Relaxed surfaces of BaTiO3 (Amm2)

Miller indices refer to the conventional cell with roughly a = 4.0 Å, b = 5.7 Å, c = 5.8 Å. A slab's termination, or an adsorbate's site, needn't be the most stable one. Unless it was free, the lattice is the bulk crystal's, which may come from another functional.

A (124) slab (18 Ba, 54 O and 18 Ti atoms), relaxed in r2SCAN with the first 38 atoms held:
90
Lattice="9.7726 0 0 -3.0854 10.9102 0 0 0 26.8276" pbc="T T F"
O 4.092 2.64 11.599
O -0.748 2.695 11.564
O 3.344 5.405 11.597
O 2.549 8.095 11.599
O -2.291 8.15 11.564
O 1.801 10.86 11.597
Ba 0 0.005 11.686
Ba -1.543 5.46 11.686
Ti 4.951 4.522 12.373
Ti 3.408 9.977 12.373
O 2.467 0.725 12.786
O 7.306 0.67 12.82
O 6.558 3.435 12.819
O 5.763 6.125 12.82
O 0.924 6.18 12.786
O 5.015 8.89 12.819
Ba 1.672 3.49 12.907
Ba 0.129 8.945 12.907
Ti 8.165 2.552 13.594
Ti 6.623 8.007 13.594
O 0 1.465 14.04
O -0.795 4.155 14.042
O 4.138 4.21 14.007
O -1.543 6.92 14.04
O -2.337 9.61 14.042
O 2.596 9.665 14.007
Ba 4.886 1.519 14.129
Ba 3.344 6.975 14.129
Ti 1.607 0.582 14.816
Ti 0.065 6.037 14.816
O 7.353 2.24 15.229
O 5.81 7.695 15.229
O 2.42 2.185 15.263
O 1.672 4.949 15.262
O 0.877 7.64 15.263
O 0.129 10.404 15.262
Ba 6.558 5.004 15.35
Ba 5.015 10.459 15.35
O 5.565 4.596 7.659
O 3.949 10.108 7.69
Ba 1.677 0.72 8.088
Ba 0.28 5.713 8.092
O 1.036 3.224 8.165
Ti 6.754 5.003 8.834
Ti 5.204 10.402 8.838
O 6.718 9.313 8.947
O 7.51 6.711 8.953
O 8.992 1.179 9.102
O 8.234 3.929 9.087
Ba 3.457 3.957 9.153
O 3.989 1.161 9.264
O 2.475 6.587 9.269
Ba 1.892 9.465 9.262
Ti 0.137 2.991 9.826
Ti -1.56 8.368 9.932
O -0.715 9.995 10.114
O 0.053 7.414 10.178
O 1.621 1.881 10.421
O 0.829 4.67 10.423
O 5.803 4.734 10.402
Ba 4.913 7.396 10.429
O 4.268 10.089 10.412
Ba 6.594 1.989 10.456
Ti 3.339 1.078 11.032
Ti 1.798 6.441 11.028
Ti 1.756 9.599 16.129
Ti 3.336 4.015 16.154
O 0.759 0.227 16.519
O 5.628 0.284 16.518
Ba 0.014 3.008 16.547
O 4.874 3.014 16.493
O -0.786 5.748 16.531
O 4.129 5.817 16.6
O 3.417 8.401 16.572
Ba -1.413 8.526 16.615
Ti 5.022 7.515 16.945
Ti 6.419 2.045 17.451
O 2.389 3.746 17.609
O 0.883 9.168 17.608
O 6.551 6.593 17.739
O 5.832 9.107 17.7
O 8.16 1.11 17.752
O 7.43 3.738 17.76
Ba 1.632 6.472 17.899
Ti 7.953 5.447 18.138
Ti 6.407 10.848 18.127
Ba 3.256 1.085 18.164
O 5.588 1.784 18.881
O -0.55 5.856 19.218
O 0.951 0.292 19.257

A (131) slab (7 Ba, 21 O and 7 Ti atoms), relaxed in r2SCAN with the first 13 atoms held:
35
Lattice="5.669 0 0 0.1442 6.981 0 0 0 27.2887" pbc="T T F"
O 0.101 2.4 11.945
Ba 2.894 2.3 12.014
Ti 2.92 5.717 12.04
O 1.489 0.047 12.807
O 4.353 0.062 12.836
O 3 4.707 13.59
Ti 5.675 1.043 13.685
Ba 0.123 4.607 13.66
O 1.582 2.369 14.482
O 4.387 2.355 14.452
O 0.085 0.033 15.235
Ti 2.904 3.351 15.331
Ba 3.021 6.914 15.305
O 2.823 0.307 7.602
Ba 2.918 4.874 8.583
O 0.125 4.809 8.931
Ti 2.873 1.325 8.985
O 1.456 2.414 9.43
O 4.322 2.432 9.42
Ti 5.704 3.576 10.213
O 2.872 0.053 10.328
Ba 0.017 0.053 10.411
O 1.6 4.741 11.207
O 4.348 4.729 11.195
O 1.651 4.569 16.177
O 4.443 4.598 16.211
Ba 0.092 2.195 16.91
O 2.961 2.242 16.959
Ti 0.157 5.55 17.14
O 1.628 6.867 17.877
O 4.514 6.868 17.903
Ti 2.919 0.938 18.327
O 0.219 4.436 18.489
Ba 2.981 4.399 18.759
O 2.914 1.98 19.696
